Relaxed surfaces of CaRhO3 (Pnma)

Miller indices refer to the conventional cell with roughly a = 5.6 Å, b = 7.6 Å, c = 5.3 Å. A slab's termination, or an adsorbate's site, needn't be the most stable one. Unless it was free, the lattice is the bulk crystal's, which may come from another functional.

A (100) slab (8 Ca, 24 O and 8 Rh atoms, net moment 8 μB), relaxed in r2SCAN:
40
Lattice="5.296 0 0 0 7.6182 0 0 0 25.5912" pbc="T T F"
O 0.962 3.98 7.641
O 0.962 7.447 7.641
Ca 0.052 1.905 8.31
O 3.031 5.714 8.33
O 2.316 1.905 8.651
Rh 2.493 3.891 8.694
Rh 2.493 7.536 8.694
Ca 5.271 5.714 8.837
O 4.278 0.322 9.65
O 4.278 3.487 9.65
O 1.695 4.235 10.411
O 1.695 7.193 10.411
Ca 2.826 1.905 11.007
O 4.745 5.714 11.129
Rh 0.008 3.831 11.363
Rh 0.008 7.597 11.363
O 0.58 1.905 11.459
Ca 2.614 5.714 11.901
O 3.678 0.382 12.481
O 3.678 3.427 12.481
O 1.03 4.192 13.11
O 1.03 7.236 13.11
Ca 5.262 1.905 13.69
O 3.228 5.714 14.132
Rh 2.656 0.022 14.228
Rh 2.656 3.788 14.228
O 2.097 1.905 14.462
Ca 0.178 5.714 14.584
O 4.343 0.426 15.18
O 4.343 3.383 15.18
O 1.63 4.131 15.942
O 1.63 7.296 15.942
Ca 2.623 1.905 16.754
Rh 5.141 0.082 16.897
Rh 5.141 3.727 16.897
O 4.964 5.714 16.94
O 0.383 1.905 17.261
Ca 2.7 5.714 17.281
O 3.61 0.171 17.95
O 3.61 3.638 17.95

A (100) slab with H added as an adsorbate (16 Ca, 1 H, 48 O and 16 Rh atoms, net moment 15 μB), relaxed in r2SCAN with the first 40 atoms held:
81
Lattice="5.296 7.6182 0 -5.296 7.6182 0 0 0 25.5912" pbc="T T F"
O 0.962 3.98 6.391
O -4.334 7.447 6.391
O 0.962 7.447 6.391
O 0.962 11.599 6.391
Ca 0.052 1.905 7.06
O -2.265 5.714 7.08
O 3.031 5.714 7.08
Ca 0.052 9.523 7.06
Rh 2.493 3.891 7.444
Rh -2.803 7.536 7.444
Rh 2.493 7.536 7.444
O -2.98 9.523 7.401
O 2.316 9.523 7.401
Rh 2.493 11.51 7.444
Ca -0.025 5.714 7.587
Ca -0.025 13.332 7.587
O -1.018 3.487 8.4
O -1.018 7.94 8.4
O 4.278 7.94 8.4
O -1.018 11.105 8.4
O 1.695 4.235 9.161
O -3.601 7.193 9.161
O 1.695 7.193 9.161
O 1.695 11.853 9.161
Ca -2.47 9.523 9.757
Ca 2.826 9.523 9.757
O -0.551 5.714 9.879
O -0.551 13.332 9.879
Rh 0.008 3.831 10.113
Rh 0.008 7.597 10.113
Rh 0.008 11.449 10.113
Rh 0.008 15.215 10.113
O 0.58 1.905 10.209
O 0.58 9.523 10.209
Ca -2.682 5.714 10.651
Ca 2.614 5.714 10.651
O -1.618 3.427 11.231
O -1.618 8.001 11.231
O 3.678 8.001 11.231
O -1.618 11.045 11.231
O 1.034 4.203 11.855
O -4.268 7.23 11.857
O 1.027 7.232 11.861
O 1.025 11.805 11.862
Ca -0.05 1.91 12.441
Ca -0.04 9.518 12.443
O -2.077 5.717 12.892
O 3.243 5.714 12.89
Rh -2.649 7.646 12.977
Rh 2.656 7.639 12.969
Rh -2.64 11.413 12.972
Rh 2.652 11.401 12.974
O -3.218 9.529 13.184
O 2.094 9.519 13.215
Ca 0.171 5.706 13.338
Ca 0.19 13.328 13.347
O -0.953 3.404 13.931
O 4.338 8.051 13.937
O -0.983 8.057 13.951
O -0.972 10.968 13.955
O 1.624 4.14 14.689
O -3.664 7.321 14.696
O 1.634 7.27 14.679
O 1.623 11.739 14.677
Ca -2.696 9.566 15.442
Ca 2.634 9.529 15.503
Rh -0.088 7.69 15.615
Rh -0.169 3.748 15.661
O -0.368 5.731 15.738
Rh 5.136 7.705 15.656
Rh -0.153 11.321 15.669
O -0.27 13.325 15.731
O 0.366 1.919 16.016
Ca -2.644 5.693 15.996
Ca 2.746 5.686 16.01
O 0.39 9.508 16.052
O -1.711 3.646 16.709
O 3.599 7.777 16.709
O -1.693 11.246 16.728
O -1.801 7.84 16.799
H -1.495 8.199 17.638
